Relaxed structures from a DFT study of RuO4 adsorbed on amorphous InGaZnO4 with 6.9 OH per nm²

They can include metastable forms and reference structures, such as a clean host or a free molecule. Learned potentials proposed many of the starting structures, and made any amorphous part.

A slab (Ga12H14In12O59RuZn12), relaxed in r2SCAN+rVV10 with the first 49 atoms held:
110
Lattice="10.829 0 0 0.3179 10.7511 0 0 0 29" pbc="T T F"
H 6.159 1.301 5.038
H 9.985 6.903 5
O 6.706 1.677 5.732
H 1.831 8.44 5.737
O 10.09 6.826 5.95
H 6.772 5.285 6.134
O 8.868 9.608 6.05
O 2.513 8.651 6.381
H 3.297 10.146 6.561
Zn 3.717 7.121 6.902
Zn 6.086 3.032 7.03
O 6.423 4.947 6.963
O 2.601 5.678 7.016
In 7.698 0.346 7.124
Zn 0.766 6.134 7.088
Ga 9.493 8.29 7.071
O 3.888 10.652 7.162
O 5.386 7.717 7.442
O 4.489 2.702 8.114
O 0.259 7.92 8.051
O 1.716 3.176 8.243
Zn 1.709 9.127 8.236
Ga 4.83 9.322 8.173
O 7.258 2.042 8.269
In 2.622 1.39 8.402
H 9.552 5.044 8.396
O 10.501 5.272 8.447
O 8.415 7.617 8.45
O 6.345 10.305 8.376
In 3.377 4.463 8.578
In 6.727 6.307 8.645
O 9.246 10.389 8.787
O 0.994 0.127 8.881
O 3.435 8.629 9.243
In 5.629 1.426 9.6
O 8.09 4.944 9.619
O 4.987 5.459 9.582
Ga 10.218 0.599 9.681
O 9.913 2.411 9.734
Zn 8.079 2.971 9.749
In 10.23 7.105 9.838
In 7.68 9.351 9.783
In 0.573 3.853 9.89
O 3.678 0.929 10.12
O 2.184 5.177 10.183
Zn 4.381 7.154 10.381
O 6.287 7.765 10.385
O 6.467 2.804 10.964
Zn 2.419 8.977 10.968
O 0.567 8.503 10.882
O 6.585 0.076 10.97
O 1.527 2.358 11.12
O 10.402 5.537 11.213
Zn 5.671 4.571 11.283
Ga 8.68 4.978 11.431
O 8.771 8.319 11.438
O 9.964 0.341 11.521
Ga 2.885 1.195 11.855
O 3.297 7.324 11.903
Ga 7.124 7.536 12.076
Ga 10.284 9.336 12.086
O 8.913 3.308 12.202
O 7.186 5.71 12.218
In 2.298 5.441 12.278
O 3.05 10.11 12.327
In 10.751 2.168 12.459
In 6.514 1.24 12.608
O 4.257 4.626 12.648
O 4.445 1.697 12.816
O 6 8.482 13.171
Zn 4.096 8.614 13.157
O 1.635 1.339 13.46
O 0.977 4.059 13.542
Ga 4.73 3.262 13.746
O 1.302 6.59 13.825
O 10.824 9.623 13.827
O 7.428 0.002 14.048
O 6.588 2.92 14.038
Ga 8.391 3.335 13.998
Zn 1.913 10.302 14.19
H 1.849 7.27 14.277
O 9.716 2.087 14.428
O 8.39 7.885 14.422
Ga 7.044 9.141 14.54
O 9.102 4.894 14.611
O 2.892 8.669 14.732
Zn 9.215 0.297 14.754
Ga 0.215 5.335 14.767
In 1.569 2.577 15.095
Zn 10.312 8.417 15.233
O 4.665 0.382 15.339
O 3.633 3.272 15.254
Ga 8.511 6.395 15.501
H 3.34 8.724 15.583
O 1.511 0.692 16.032
O 10.32 6.676 15.952
H 4.058 2.99 16.083
O 6.097 9.031 16.104
O 0.907 4.238 16.198
O 9.954 10.021 16.351
H 0.755 0.461 16.588
O 7.114 6.418 16.635
H 6.307 8.219 16.597
Ru 5.126 0.402 16.973
H 0.451 4.275 17.042
H 9.265 9.984 17.021
O 6.8 0.416 17.228
H 7.054 5.687 17.254
O 4.629 1.957 17.471
O 4.596 10.096 17.972

A slab (Ga12H14In12O59RuZn12), relaxed in r2SCAN+rVV10 with the first 49 atoms held:
110
Lattice="10.829 0 0 0.3179 10.7511 0 0 0 29" pbc="T T F"
H 6.159 1.301 5.038
H 9.985 6.903 5
O 6.706 1.677 5.732
H 1.831 8.44 5.737
O 10.09 6.826 5.95
H 6.772 5.285 6.134
O 8.868 9.608 6.05
O 2.513 8.651 6.381
H 3.297 10.146 6.561
Zn 3.717 7.121 6.902
Zn 6.086 3.032 7.03
O 6.423 4.947 6.963
O 2.601 5.678 7.016
In 7.698 0.346 7.124
Zn 0.766 6.134 7.088
Ga 9.493 8.29 7.071
O 3.888 10.652 7.162
O 5.386 7.717 7.442
O 4.489 2.702 8.114
O 0.259 7.92 8.051
O 1.716 3.176 8.243
Zn 1.709 9.127 8.236
Ga 4.83 9.322 8.173
O 7.258 2.042 8.269
In 2.622 1.39 8.402
H 9.552 5.044 8.396
O 10.501 5.272 8.447
O 8.415 7.617 8.45
O 6.345 10.305 8.376
In 3.377 4.463 8.578
In 6.727 6.307 8.645
O 9.246 10.389 8.787
O 0.994 0.127 8.881
O 3.435 8.629 9.243
In 5.629 1.426 9.6
O 8.09 4.944 9.619
O 4.987 5.459 9.582
Ga 10.218 0.599 9.681
O 9.913 2.411 9.734
Zn 8.079 2.971 9.749
In 10.23 7.105 9.838
In 7.68 9.351 9.783
In 0.573 3.853 9.89
O 3.678 0.929 10.12
O 2.184 5.177 10.183
Zn 4.381 7.154 10.381
O 6.287 7.765 10.385
O 6.467 2.804 10.964
Zn 2.419 8.977 10.968
O 0.567 8.503 10.881
O 6.586 0.077 10.97
O 1.527 2.357 11.12
O 10.402 5.537 11.213
Zn 5.671 4.571 11.283
Ga 8.68 4.978 11.431
O 8.771 8.319 11.437
O 9.964 0.341 11.521
Ga 2.885 1.195 11.855
O 3.297 7.324 11.903
Ga 7.124 7.536 12.076
Ga 10.284 9.336 12.086
O 8.913 3.308 12.202
O 7.186 5.71 12.219
In 2.298 5.441 12.278
O 3.05 10.111 12.327
In 10.751 2.168 12.459
In 6.514 1.24 12.608
O 4.257 4.625 12.648
O 4.445 1.697 12.816
O 6 8.483 13.17
Zn 4.096 8.614 13.157
O 1.635 1.34 13.46
O 0.978 4.059 13.543
Ga 4.73 3.262 13.746
O 1.302 6.59 13.824
O 10.824 9.623 13.826
O 7.429 0.003 14.048
O 6.588 2.92 14.038
Ga 8.392 3.335 13.997
Zn 1.913 10.302 14.19
H 1.849 7.269 14.277
O 9.716 2.087 14.427
O 8.39 7.886 14.421
Ga 7.044 9.141 14.54
O 9.103 4.894 14.609
O 2.893 8.669 14.732
Zn 9.216 0.296 14.754
Ga 0.216 5.335 14.767
In 1.569 2.578 15.095
Zn 10.312 8.417 15.233
O 4.666 0.385 15.34
O 3.633 3.271 15.255
Ga 8.51 6.395 15.498
H 3.341 8.725 15.583
O 1.512 0.692 16.032
O 10.319 6.676 15.952
H 4.058 2.991 16.084
O 6.094 9.031 16.102
O 0.908 4.239 16.198
O 9.956 10.021 16.351
H 0.755 0.46 16.587
O 7.111 6.417 16.63
H 6.304 8.217 16.593
Ru 5.13 0.403 16.973
H 0.453 4.277 17.042
H 9.268 9.984 17.022
O 6.804 0.414 17.226
H 7.041 5.678 17.238
O 4.635 1.958 17.471
O 4.598 10.098 17.973

A slab (Ga12H14In12O59RuZn12), relaxed in r2SCAN+rVV10 with the first 49 atoms held:
110
Lattice="10.829 0 0 0.3179 10.7511 0 0 0 29" pbc="T T F"
H 6.159 1.301 5.038
H 9.985 6.903 5
O 6.706 1.677 5.732
H 1.831 8.44 5.737
O 10.09 6.826 5.95
H 6.772 5.285 6.134
O 8.868 9.608 6.05
O 2.513 8.651 6.381
H 3.297 10.146 6.561
Zn 3.717 7.121 6.902
Zn 6.086 3.032 7.03
O 6.423 4.947 6.963
O 2.601 5.678 7.016
In 7.698 0.346 7.124
Zn 0.766 6.134 7.088
Ga 9.493 8.29 7.071
O 3.888 10.652 7.162
O 5.386 7.717 7.442
O 4.489 2.702 8.114
O 0.259 7.92 8.051
O 1.716 3.176 8.243
Zn 1.709 9.127 8.236
Ga 4.83 9.322 8.173
O 7.258 2.042 8.269
In 2.622 1.39 8.402
H 9.552 5.044 8.396
O 10.501 5.272 8.447
O 8.415 7.617 8.45
O 6.345 10.305 8.376
In 3.377 4.463 8.578
In 6.727 6.307 8.645
O 9.246 10.389 8.787
O 0.994 0.127 8.881
O 3.435 8.629 9.243
In 5.629 1.426 9.6
O 8.09 4.944 9.619
O 4.987 5.459 9.582
Ga 10.218 0.599 9.681
O 9.913 2.411 9.734
Zn 8.079 2.971 9.749
In 10.23 7.105 9.838
In 7.68 9.351 9.783
In 0.573 3.853 9.89
O 3.678 0.929 10.12
O 2.184 5.177 10.183
Zn 4.381 7.154 10.381
O 6.287 7.765 10.385
O 6.467 2.804 10.964
Zn 2.419 8.977 10.968
O 0.566 8.5 10.886
O 6.595 0.083 10.97
O 1.54 2.352 11.104
O 10.393 5.527 11.207
Zn 5.676 4.579 11.289
O 8.77 8.317 11.445
O 9.961 0.338 11.52
Ga 8.675 4.965 11.453
Ga 2.898 1.191 11.861
O 3.303 7.32 11.903
Ga 7.118 7.545 12.079
Ga 10.28 9.333 12.088
O 8.881 3.272 12.209
O 7.174 5.718 12.208
In 2.316 5.428 12.276
O 3.05 10.107 12.324
In 10.746 2.178 12.419
In 6.559 1.281 12.59
O 4.266 4.603 12.656
O 4.461 1.65 12.861
Zn 4.106 8.613 13.149
O 6.009 8.491 13.18
O 1.625 1.334 13.436
O 0.972 4.072 13.5
Ga 4.723 3.234 13.759
O 1.343 6.605 13.822
O 10.812 9.622 13.832
O 7.441 0.051 14.049
Ga 8.416 3.368 14.043
O 6.598 2.94 14.052
Zn 1.902 10.294 14.181
H 1.88 7.281 14.287
O 9.777 2.117 14.43
O 9.134 5.013 14.392
O 8.359 7.96 14.502
Ga 7.002 9.209 14.568
Zn 9.236 0.316 14.725
Ga 0.211 5.373 14.711
O 2.933 8.698 14.738
In 1.444 2.559 15.076
O 3.565 3.133 15.227
Zn 10.269 8.435 15.258
Ga 8.488 6.385 15.464
H 3.441 8.8 15.552
O 10.299 6.675 15.935
O 1.394 0.67 15.997
H 3.789 3.705 15.968
O 5.946 9.121 16.041
O 0.893 4.271 16.165
O 9.958 10.069 16.362
H 0.624 0.407 16.52
O 8.281 3.32 16.456
O 7.142 5.986 16.576
H 5.983 9.927 16.564
H 6.569 6.756 16.686
O 6.753 1.103 17.026
H 0.368 4.312 16.969
H 9.28 10.007 17.04
O 5.582 3.604 17.092
Ru 6.99 2.737 17.394
O 7.392 2.869 19.019

A slab (Ga12H14In12O59RuZn12), relaxed in r2SCAN+rVV10 with the first 49 atoms held:
110
Lattice="10.829 0 0 0.3179 10.7511 0 0 0 29" pbc="T T F"
H 6.159 1.301 5.038
H 9.985 6.903 5
O 6.706 1.677 5.732
H 1.831 8.44 5.737
O 10.09 6.826 5.95
H 6.772 5.285 6.134
O 8.868 9.608 6.05
O 2.513 8.651 6.381
H 3.297 10.146 6.561
Zn 3.717 7.121 6.902
Zn 6.086 3.032 7.03
O 6.423 4.947 6.963
O 2.601 5.678 7.016
In 7.698 0.346 7.124
Zn 0.766 6.134 7.088
Ga 9.493 8.29 7.071
O 3.888 10.652 7.162
O 5.386 7.717 7.442
O 4.489 2.702 8.114
O 0.259 7.92 8.051
O 1.716 3.176 8.243
Zn 1.709 9.127 8.236
Ga 4.83 9.322 8.173
O 7.258 2.042 8.269
In 2.622 1.39 8.402
H 9.552 5.044 8.396
O 10.501 5.272 8.447
O 8.415 7.617 8.45
O 6.345 10.305 8.376
In 3.377 4.463 8.578
In 6.727 6.307 8.645
O 9.246 10.389 8.787
O 0.994 0.127 8.881
O 3.435 8.629 9.243
In 5.629 1.426 9.6
O 8.09 4.944 9.619
O 4.987 5.459 9.582
Ga 10.218 0.599 9.681
O 9.913 2.411 9.734
Zn 8.079 2.971 9.749
In 10.23 7.105 9.838
In 7.68 9.351 9.783
In 0.573 3.853 9.89
O 3.678 0.929 10.12
O 2.184 5.177 10.183
Zn 4.381 7.154 10.381
O 6.287 7.765 10.385
O 6.467 2.804 10.964
Zn 2.419 8.977 10.968
O 0.568 8.501 10.882
O 6.578 0.075 10.968
O 1.534 2.359 11.114
O 10.401 5.537 11.213
Zn 5.68 4.578 11.283
Ga 8.679 4.978 11.433
O 8.771 8.321 11.423
O 9.97 0.342 11.521
Ga 2.886 1.194 11.853
O 3.296 7.325 11.904
Ga 7.129 7.548 12.099
Ga 10.274 9.336 12.076
O 8.91 3.296 12.188
O 7.187 5.716 12.218
In 2.304 5.436 12.275
O 3.047 10.109 12.329
In 10.755 2.174 12.444
In 6.508 1.243 12.601
O 4.271 4.643 12.656
O 4.438 1.7 12.822
O 5.991 8.501 13.188
Zn 4.091 8.616 13.162
O 1.636 1.336 13.454
O 0.962 4.052 13.529
Ga 4.73 3.261 13.74
O 1.319 6.577 13.833
O 10.812 9.612 13.819
O 7.459 0.014 14.011
O 6.589 2.926 14.023
Ga 8.392 3.319 13.984
Zn 1.89 10.285 14.161
H 1.849 7.277 14.277
O 8.368 7.855 14.312
O 9.738 2.095 14.434
Ga 7.066 9.168 14.536
O 9.113 4.881 14.569
Zn 9.234 0.303 14.743
Ga 0.207 5.333 14.747
O 2.875 8.66 14.733
In 1.515 2.551 15.096
O 3.611 3.215 15.24
Zn 10.275 8.403 15.208
O 4.627 0.402 15.362
Ga 8.474 6.383 15.417
H 3.264 8.718 15.614
H 3.688 3.952 15.855
O 10.274 6.666 15.926
O 1.397 0.65 15.99
O 0.975 4.274 16.186
O 6.348 9.103 16.201
O 9.847 9.98 16.337
O 7.024 6.313 16.486
H 6.351 8.195 16.549
H 0.679 0.417 16.592
H 9.103 9.905 16.945
H 0.531 4.325 17.036
Ru 4.649 0.263 17.054
H 7.084 5.679 17.205
O 3.772 1.592 17.614
O 4.133 9.653 17.614
O 6.182 0.473 17.728

A slab (Ga12H14In12O55Zn12), relaxed in r2SCAN+rVV10 with the first 49 atoms held:
105
Lattice="10.829 0 0 0.3179 10.7511 0 0 0 29" pbc="T T F"
H 6.159 1.301 5.038
H 9.985 6.903 5
O 6.706 1.677 5.732
H 1.831 8.44 5.737
O 10.09 6.826 5.95
H 6.772 5.285 6.134
O 8.868 9.608 6.05
O 2.513 8.651 6.381
H 3.297 10.146 6.561
Zn 3.717 7.121 6.902
Zn 6.086 3.032 7.03
O 6.423 4.947 6.963
O 2.601 5.678 7.016
In 7.698 0.346 7.124
Zn 0.766 6.134 7.088
Ga 9.493 8.29 7.071
O 3.888 10.652 7.162
O 5.386 7.717 7.442
O 4.489 2.702 8.114
O 0.259 7.92 8.051
O 1.716 3.176 8.243
Zn 1.709 9.127 8.236
Ga 4.83 9.322 8.173
O 7.258 2.042 8.269
In 2.622 1.39 8.402
H 9.552 5.044 8.396
O 10.501 5.272 8.447
O 8.415 7.617 8.45
O 6.345 10.305 8.376
In 3.377 4.463 8.578
In 6.727 6.307 8.645
O 9.246 10.389 8.787
O 0.994 0.127 8.881
O 3.435 8.629 9.243
In 5.629 1.426 9.6
O 8.09 4.944 9.619
O 4.987 5.459 9.582
Ga 10.218 0.599 9.681
O 9.913 2.411 9.734
Zn 8.079 2.971 9.749
In 10.23 7.105 9.838
In 7.68 9.351 9.783
In 0.573 3.853 9.89
O 3.678 0.929 10.12
O 2.184 5.177 10.183
Zn 4.381 7.154 10.381
O 6.287 7.765 10.385
O 6.467 2.804 10.964
Zn 2.419 8.977 10.968
O 0.57 8.499 10.883
O 6.588 0.08 10.957
O 1.538 2.361 11.117
O 10.398 5.536 11.216
Zn 5.669 4.579 11.295
Ga 8.673 4.983 11.433
O 8.775 8.32 11.421
O 9.965 0.341 11.519
Ga 2.893 1.191 11.857
O 3.3 7.318 11.908
Ga 7.131 7.559 12.109
Ga 10.276 9.334 12.077
O 8.907 3.296 12.185
O 7.178 5.72 12.215
In 2.294 5.444 12.277
O 3.035 10.111 12.326
In 10.752 2.167 12.437
In 6.538 1.251 12.586
O 4.242 4.595 12.667
O 4.457 1.64 12.854
O 5.992 8.521 13.185
Zn 4.095 8.62 13.152
O 1.632 1.346 13.455
O 0.982 4.076 13.538
Ga 4.723 3.229 13.751
O 1.298 6.61 13.824
O 10.819 9.626 13.817
O 7.459 0.022 14
O 6.59 2.926 14.033
Ga 8.393 3.329 13.982
Zn 1.891 10.303 14.171
H 1.845 7.283 14.284
O 8.361 7.877 14.305
O 9.741 2.105 14.43
O 9.108 4.901 14.546
Ga 7.048 9.186 14.562
Zn 9.228 0.31 14.731
Ga 0.198 5.358 14.75
O 2.908 8.705 14.739
In 1.507 2.586 15.086
Zn 10.265 8.417 15.199
O 3.655 3.111 15.299
Ga 8.458 6.398 15.403
H 3.357 8.794 15.587
O 10.256 6.685 15.922
O 1.43 0.703 16.019
H 4.076 2.54 15.952
O 0.908 4.275 16.184
O 6.304 9.237 16.199
O 9.851 9.998 16.334
O 7.015 6.34 16.471
H 6.294 8.334 16.548
H 0.691 0.474 16.597
H 9.09 9.897 16.916
H 0.459 4.329 17.031
H 6.955 5.57 17.04
